Relaxed surfaces of CaHf2N3 (Immm)

Miller indices refer to the conventional cell with roughly a = 3.2 Å, b = 9.8 Å, c = 4.6 Å. A slab's termination, or an adsorbate's site, needn't be the most stable one. Unless it was free, the lattice is the bulk crystal's, which may come from another functional.

A (001) slab (5 Ca, 10 Hf and 15 N atoms), relaxed in r2SCAN+rVV10:
30
Lattice="3.231 0 0 0 9.8284 0 0 0 24.2265" pbc="T T F"
Ca 1.616 4.914 7.335
N 0 0 7.484
N 0 3.055 7.582
N 0 6.773 7.582
Hf 1.616 1.622 7.709
Hf 1.616 8.206 7.709
N 1.616 4.914 9.725
N 1.616 1.765 9.794
Hf 0 3.344 9.838
Hf 0 6.485 9.838
N 1.616 8.064 9.794
Ca 0 0 9.866
N 0 0 12.113
Hf 1.616 1.639 12.113
N 0 3.141 12.113
Ca 1.616 4.914 12.113
N 0 6.687 12.113
Hf 1.616 8.19 12.113
Ca 0 0 14.36
N 1.616 1.765 14.433
Hf 0 3.344 14.388
Hf 0 6.485 14.388
N 1.616 8.064 14.433
N 1.616 4.914 14.502
Hf 1.616 1.622 16.518
Hf 1.616 8.206 16.518
N 0 3.055 16.644
N 0 6.773 16.644
N 0 0 16.743
Ca 1.616 4.914 16.892

A (001) slab with Ca3N3 beyond the crystal's formula (12 Ca, 18 Hf and 30 N atoms), relaxed in r2SCAN+rVV10:
60
Lattice="6.462 0 0 0 9.8284 0 0 0 28.8298" pbc="T T F"
Ca 1.615 1.562 9.548
Ca 1.615 4.879 9.62
Ca 4.846 4.913 9.602
N 3.308 9.696 9.744
N 6.384 9.696 9.744
N 3.338 3.113 9.921
N 6.355 3.113 9.921
N 0.022 6.714 9.894
N 3.208 6.714 9.894
Hf 4.846 1.627 9.994
Hf 1.615 8.164 9.965
Hf 4.846 8.208 9.975
Hf 0.03 3.309 12.047
Hf 3.201 3.309 12.047
N 1.615 4.898 12.022
Ca 0.04 0.036 12.116
Ca 3.191 0.036 12.116
N 4.846 1.766 12.091
N 4.846 4.924 12.052
Hf 3.237 6.475 12.093
Hf 6.456 6.475 12.093
N 1.615 8.047 12.059
N 4.846 8.057 12.093
N 1.615 1.83 12.253
N 3.24 0 14.415
N 6.453 0 14.415
Hf 4.847 1.631 14.444
Hf 1.616 1.656 14.414
Ca 1.616 4.914 14.415
Ca 4.847 4.914 14.415
N 3.237 6.707 14.376
N 6.456 6.707 14.376
Hf 1.615 8.173 14.415
Hf 4.846 8.197 14.385
N 3.237 3.121 14.454
N 6.456 3.121 14.454
N 1.616 7.998 16.576
N 4.847 1.772 16.737
Hf 3.237 3.353 16.736
Hf 6.456 3.353 16.736
N 4.847 8.062 16.739
Ca 0.04 9.793 16.714
Ca 3.191 9.793 16.714
N 1.616 1.781 16.771
N 1.616 4.93 16.808
N 4.847 4.905 16.778
Hf 0.03 6.52 16.782
Hf 3.201 6.52 16.782
Hf 4.847 8.201 18.836
Hf 4.847 1.62 18.855
Hf 1.616 1.664 18.864
N 0.023 3.115 18.936
N 3.209 3.115 18.936
N 3.338 6.715 18.909
N 6.355 6.715 18.909
N 3.309 0.132 19.086
N 6.385 0.133 19.086
Ca 1.616 4.949 19.21
Ca 4.847 4.916 19.228
Ca 1.616 8.267 19.281

A (001) slab with Ca2 beyond the crystal's formula (12 Ca, 20 Hf and 30 N atoms), relaxed in r2SCAN+rVV10:
62
Lattice="3.231 0 0 0 19.6569 0 0 0 26.5281" pbc="T T F"
Ca 1.616 14.877 7.234
Ca 1.616 4.793 7.283
N 0 0.011 7.523
N 0 3.054 7.619
N 0 16.623 7.587
Hf 1.616 18.082 7.727
Hf 1.616 1.599 7.753
Ca 0 9.817 9.546
N 1.616 4.937 9.746
N 1.616 14.725 9.705
N 1.616 1.777 9.849
Hf 0 3.358 9.842
Hf 0 16.303 9.79
N 1.616 17.887 9.824
Ca 0 0.001 9.902
Hf 0 6.573 9.926
N 1.616 8.011 9.929
N 1.616 11.647 9.899
Hf 0 13.07 9.886
N 0 9.822 12.014
Ca 1.616 4.904 12.132
N 0 6.683 12.102
Hf 1.616 8.243 12.093
Hf 1.616 11.408 12.084
N 0 12.968 12.06
Ca 1.616 14.756 12.079
N 0 16.532 12.116
Hf 1.616 18.019 12.135
N 0 0.007 12.162
Hf 1.616 1.643 12.151
N 0 3.13 12.161
Hf 0 3.335 14.444
Hf 0 6.5 14.435
N 1.616 8.059 14.426
Ca 0 9.838 14.396
N 1.616 11.613 14.367
Hf 0 13.1 14.377
N 1.616 14.736 14.366
Hf 0 16.38 14.393
N 1.616 17.867 14.412
Ca 0 19.643 14.449
N 1.616 1.775 14.468
N 1.616 4.921 14.514
Hf 1.616 1.673 16.642
N 0 3.095 16.629
N 0 6.732 16.599
Hf 1.616 8.169 16.602
Ca 1.616 14.741 16.626
Hf 1.616 11.384 16.686
N 0 12.965 16.679
N 0 16.513 16.704
Hf 1.616 18.097 16.739
N 0 0.018 16.823
N 0 9.806 16.782
Ca 1.616 4.925 16.983
Hf 0 13.144 18.775
Hf 0 16.318 18.801
N 1.616 11.689 18.909
N 1.616 17.777 18.941
N 1.616 14.731 19.005
Ca 0 9.95 19.246
Ca 0 19.522 19.294

A (001) slab with Ca4 beyond the crystal's formula (14 Ca, 20 Hf and 30 N atoms), relaxed in r2SCAN+rVV10:
64
Lattice="3.231 0 0 0 19.6569 0 0 0 31.1314" pbc="T T F"
Ca 0 0.041 7.342
Ca 1.616 14.883 9.514
Ca 1.616 4.79 9.562
N 0 0.01 9.785
N 0 16.603 9.925
Hf 1.616 1.628 10.005
N 0 3.073 9.953
Hf 1.616 18.057 9.973
Ca 0 9.818 11.845
N 1.616 14.727 12.008
Hf 0 3.346 12.143
N 1.616 4.937 12.051
Hf 0 16.321 12.095
N 1.616 17.88 12.132
Ca 0 0.002 12.168
N 1.616 1.782 12.159
Hf 0 6.573 12.225
N 1.616 8.01 12.229
N 1.616 11.65 12.198
Hf 0 13.07 12.189
N 0 9.823 14.315
Hf 1.616 1.639 14.444
Ca 1.616 4.904 14.437
N 0 6.682 14.403
Hf 1.616 8.242 14.393
Hf 1.616 11.408 14.383
N 0 12.971 14.356
Ca 1.616 14.756 14.387
N 0 16.534 14.42
Hf 1.616 18.025 14.43
N 0 0.006 14.452
N 0 3.126 14.467
Hf 0 3.335 16.749
Hf 0 6.501 16.739
N 1.616 8.06 16.728
Ca 0 9.839 16.695
N 1.616 11.617 16.665
Hf 0 13.104 16.688
N 1.616 14.737 16.679
Hf 0 16.375 16.701
N 1.616 17.866 16.711
Ca 0 19.644 16.744
N 1.616 1.772 16.775
N 1.616 4.92 16.816
Hf 1.616 1.673 18.943
N 0 3.092 18.933
N 0 6.733 18.903
Hf 1.616 8.17 18.907
Hf 1.616 11.397 18.989
N 0 12.96 18.972
Ca 1.616 14.74 18.963
N 0 16.52 19
Hf 1.616 18.079 19.036
N 0 0.016 19.123
N 0 9.806 19.081
Ca 1.616 4.925 19.286
Hf 0 13.115 21.127
N 1.616 11.669 21.178
Hf 0 16.342 21.158
N 1.616 17.796 21.206
N 1.616 14.733 21.346
Ca 0 9.953 21.57
Ca 0 19.516 21.617
Ca 1.616 14.702 23.789
